Relaxed structures from a DFT study of the gas-phase protolysis WCl5 + HCOOH → W(HCOO)Cl4 + HCl

They can include metastable forms and fragments. Learned potentials proposed many of the starting structures.

A free molecule (1 C, 4 Cl, 1 H, 2 O and 1 W atoms, doublet), relaxed in ωB97X-D3(BJ):
9
pbc="F F F"
W -0.043 -0.484 -0.692
Cl -2.302 -0.026 -0.722
Cl -0.428 -2.68 -0.603
Cl 0.218 0.341 -2.747
Cl 2.226 -0.81 -0.459
O -0.134 -0.296 1.419
C 0.086 0.949 1.355
H 0.141 1.579 2.256
O 0.237 1.427 0.193

The reactants' complex (1 C, 5 Cl, 2 H, 2 O and 1 W atoms, doublet), relaxed in ωB97X-D3(BJ):
11
pbc="F F F"
W 0.549 -1.158 -0.228
Cl 0.554 -3.36 -0.637
Cl 2.811 -1.113 0.044
Cl 0.675 -0.372 -2.346
Cl -1.835 -1.124 -0.483
Cl 0.182 -1.199 2.012
O 0.595 1.017 0.19
C -0.259 1.882 0.385
H 0.054 2.912 0.625
O -1.542 1.729 0.343
H -1.785 0.787 0.096
